Relaxed point defects in Ga3SiCN3 (Pm)

Each is one defect in a periodic cell, named by the atoms that it adds and removes. Nearby atoms may have rearranged, and its site needn't be the most stable one. Unless it was free, the lattice is the bulk crystal's, which may come from another functional.

One N vacancy (C12Ga36N35Si12, net moment 1 μB), relaxed in r2SCANh:
95
Lattice="0.032 -9.4182 -5.4438 0 -18.8364 0 -10.2223 0 -5.4443" pbc="T T T"
Si -5.102 -26.686 -8.162
N -8.44 -23.546 -8.163
Si -5.094 -23.545 -8.157
N -8.44 -14.126 -8.163
Si -5.094 -14.127 -8.157
N -8.431 -10.979 -8.209
Si -5.102 -10.987 -8.162
N -8.431 -7.857 -8.209
N -8.436 -20.393 -8.139
Si -5.107 -20.407 -8.147
N -8.436 -17.279 -8.139
Si -5.107 -17.265 -8.147
C -5.683 -25.117 -7.344
C -5.688 -21.98 -7.343
C -5.706 -18.836 -7.313
C -5.688 -15.693 -7.343
C -5.683 -12.556 -7.344
Ga -7.672 -12.545 -7.273
Ga -7.668 -9.418 -7.284
C -5.682 -9.418 -7.343
Ga -7.672 -6.291 -7.273
Ga -7.676 -21.983 -7.249
Ga -7.676 -15.69 -7.249
Ga -7.705 -18.836 -7.109
Ga -10.22 -15.679 -5.451
Ga -10.22 -3.157 -5.451
N -3.14 -25.119 -5.401
Ga -5.101 -21.976 -5.436
N -3.145 -21.974 -5.403
Ga -10.199 -18.836 -5.441
Ga -5.085 -18.836 -5.421
N -3.134 -18.836 -5.401
Ga -5.101 -15.697 -5.436
N -3.145 -15.698 -5.403
N -8.284 -15.615 -5.419
Ga -10.217 -12.551 -5.446
Ga -5.094 -12.552 -5.437
N -3.14 -12.554 -5.401
N -8.268 -12.523 -5.414
Ga -10.216 -9.418 -5.447
N -8.268 -9.418 -5.426
Ga -5.096 -9.418 -5.437
N -3.142 -9.418 -5.399
Ga -10.217 -6.286 -5.446
N -8.268 -6.313 -5.414
Ga -5.094 -6.285 -5.437
N -8.284 -3.222 -5.419
Ga -7.707 -17.27 -4.614
Ga -7.707 -1.567 -4.614
Ga -2.54 -23.544 -4.486
Ga -2.535 -20.407 -4.485
Ga -2.535 -17.266 -4.485
Ga -7.659 -14.089 -4.489
Ga -2.54 -14.129 -4.486
Ga -7.663 -10.966 -4.48
Ga -2.54 -10.986 -4.482
Ga -7.663 -7.87 -4.48
Ga -2.54 -7.85 -4.482
Ga -7.659 -4.748 -4.489
N -0.575 -23.539 -4.41
N -5.704 -20.406 -4.404
N -0.566 -20.401 -4.402
N -5.704 -17.267 -4.404
N -0.566 -17.272 -4.402
N -5.691 -14.121 -4.402
N -0.575 -14.134 -4.41
N -5.696 -10.982 -4.395
N -0.555 -10.983 -4.417
N -5.696 -7.855 -4.395
N -0.555 -7.854 -4.417
N -5.691 -4.716 -4.402
N -3.341 -20.401 -2.712
Si 0.011 -20.414 -2.718
N -3.341 -17.272 -2.712
Si 0.011 -17.259 -2.718
N -3.344 -14.126 -2.707
Si 0.002 -14.127 -2.724
N -3.352 -10.982 -2.705
Si 0.013 -10.985 -2.726
N -3.352 -7.855 -2.705
Si 0.013 -7.851 -2.726
N -3.344 -4.71 -2.707
Si 0.002 -4.709 -2.724
C -0.565 -18.836 -1.893
C -0.594 -15.696 -1.909
C -0.587 -12.553 -1.912
C -0.585 -9.418 -1.911
C -0.587 -6.284 -1.912
C -0.594 -3.141 -1.909
Ga -2.578 -18.836 -1.795
Ga -2.58 -15.698 -1.807
Ga -2.579 -12.554 -1.805
Ga -2.574 -9.418 -1.802
Ga -2.579 -6.282 -1.805
Ga -2.58 -3.139 -1.807
